Relaxed surfaces of CdCu2 (P63/mmc)

Miller indices refer to the conventional cell with roughly a = 5.0 Å, c = 8.0 Å. A slab's termination, or an adsorbate's site, needn't be the most stable one. Unless it was free, the lattice is the bulk crystal's, which may come from another functional.

A (10-10) slab (8 Cd and 16 Cu atoms), relaxed in RPBE:
24
Lattice="5.1236 0 0 0 8.193 0 0 0 21.808" pbc="T T F"
Cd 0 4.542 7.233
Cd 0 7.747 7.233
Cu 2.562 6.145 7.261
Cu 1.244 2.048 7.963
Cu 3.88 2.048 7.963
Cu 2.562 0.02 8.614
Cu 2.562 4.076 8.614
Cu 1.278 6.145 9.459
Cu 3.845 6.145 9.459
Cd 0 0.494 10.21
Cu 2.562 2.048 10.174
Cd 0 3.602 10.21
Cd 2.562 4.591 11.598
Cu 0 6.145 11.634
Cd 2.562 7.699 11.598
Cu 1.284 2.048 12.349
Cu 3.84 2.048 12.349
Cu 0 4.117 13.194
Cu 0 8.173 13.194
Cu 1.318 6.145 13.845
Cu 3.805 6.145 13.845
Cu 0 2.048 14.547
Cd 2.562 0.446 14.575
Cd 2.562 3.651 14.575

A (10-10) slab with H added as an adsorbate (8 Cd, 16 Cu and 1 H atoms), relaxed in RPBE with the first 12 atoms held:
25
Lattice="5.1236 0 0 0 8.193 0 0 0 21.808" pbc="T T F"
Cd 0 4.542 5.983
Cu 2.562 6.145 6.011
Cd 0 7.747 5.983
Cu 1.244 2.048 6.713
Cu 3.88 2.048 6.713
Cu 2.562 0.02 7.364
Cu 2.562 4.076 7.364
Cu 1.278 6.145 8.209
Cu 3.845 6.145 8.209
Cu 2.562 2.048 8.924
Cd 0 0.494 8.96
Cd 0 3.602 8.96
Cd 2.562 4.593 10.329
Cd 2.562 7.697 10.333
Cu 0 6.143 10.415
Cu 1.28 2.051 11.079
Cu 3.844 2.051 11.079
Cu 0 4.116 11.926
Cu 0 8.176 11.922
Cu 1.302 6.15 12.654
Cu 3.821 6.15 12.654
Cd 2.562 0.527 13.28
Cu 0 2.048 13.278
Cd 2.562 3.564 13.282
H 2.562 6.078 13.739

A (10-10) slab with H added as an adsorbate (8 Cd, 16 Cu and 1 H atoms), relaxed in RPBE with the first 12 atoms held:
25
Lattice="5.1236 0 0 0 8.193 0 0 0 21.808" pbc="T T F"
Cd 0 4.542 5.983
Cu 2.562 6.145 6.011
Cd 0 7.747 5.983
Cu 1.244 2.048 6.713
Cu 3.88 2.048 6.713
Cu 2.562 0.02 7.364
Cu 2.562 4.076 7.364
Cu 1.278 6.145 8.209
Cu 3.845 6.145 8.209
Cu 2.562 2.048 8.924
Cd 0 0.494 8.96
Cd 0 3.602 8.96
Cu 0 6.131 10.341
Cd 2.562 4.608 10.369
Cd 2.562 7.691 10.389
Cu 1.282 2.083 11.093
Cu 3.842 2.083 11.093
Cu 0 8.174 11.859
Cu 0 4.094 12.029
Cu 1.334 6.147 12.615
Cu 3.789 6.147 12.615
Cd 2.562 0.431 13.318
Cu 0 1.963 13.301
Cd 2.562 3.581 13.316
H 0 5.307 13.292

A (10-10) slab with H added as an adsorbate (8 Cd, 16 Cu and 1 H atoms), relaxed in RPBE with the first 12 atoms held:
25
Lattice="5.1236 0 0 0 8.193 0 0 0 21.808" pbc="T T F"
Cd 0 4.542 5.983
Cu 2.562 6.145 6.011
Cd 0 7.747 5.983
Cu 1.244 2.048 6.713
Cu 3.88 2.048 6.713
Cu 2.562 0.02 7.364
Cu 2.562 4.076 7.364
Cu 1.278 6.145 8.209
Cu 3.845 6.145 8.209
Cu 2.562 2.048 8.924
Cd 0 0.494 8.96
Cd 0 3.602 8.96
Cd 2.548 4.579 10.353
Cu 5.105 6.145 10.383
Cd 2.548 7.71 10.353
Cu 1.248 2.048 11.021
Cu 3.815 2.048 11.212
Cu 5.075 4.11 11.95
Cu 5.075 8.179 11.95
Cu 1.29 6.145 12.591
Cu 3.791 6.145 12.623
Cd 2.573 0.368 13.353
Cu 0.237 2.048 13.354
Cd 2.573 3.729 13.353
H 1.475 2.048 14.416

A (10-10) slab with CH3 added as an adsorbate (1 C, 8 Cd, 16 Cu and 3 H atoms), relaxed in RPBE with the first 12 atoms held:
28
Lattice="5.1236 0 0 0 8.193 0 0 0 21.808" pbc="T T F"
Cd 0 4.542 5.983
Cu 2.562 6.145 6.011
Cd 0 7.747 5.983
Cu 1.244 2.048 6.713
Cu 3.88 2.048 6.713
Cu 2.562 0.02 7.364
Cu 2.562 4.076 7.364
Cu 1.278 6.145 8.209
Cu 3.845 6.145 8.209
Cu 2.562 2.048 8.924
Cd 0 0.494 8.96
Cd 0 3.602 8.96
Cd 2.562 4.585 10.325
Cd 2.562 7.704 10.326
Cu 0.001 6.145 10.392
Cu 3.842 2.05 11.148
Cu 1.283 2.05 11.165
Cu 0.002 0.006 11.951
Cu 0.002 4.092 11.953
Cu 1.312 6.146 12.584
Cu 3.814 6.146 12.583
Cd 2.564 0.429 13.269
Cd 2.564 3.671 13.264
Cu 5.083 2.048 13.519
C 5.045 2.029 15.519
H 0.29 1.059 15.883
H 4.034 2.185 15.922
H 0.569 2.826 15.912
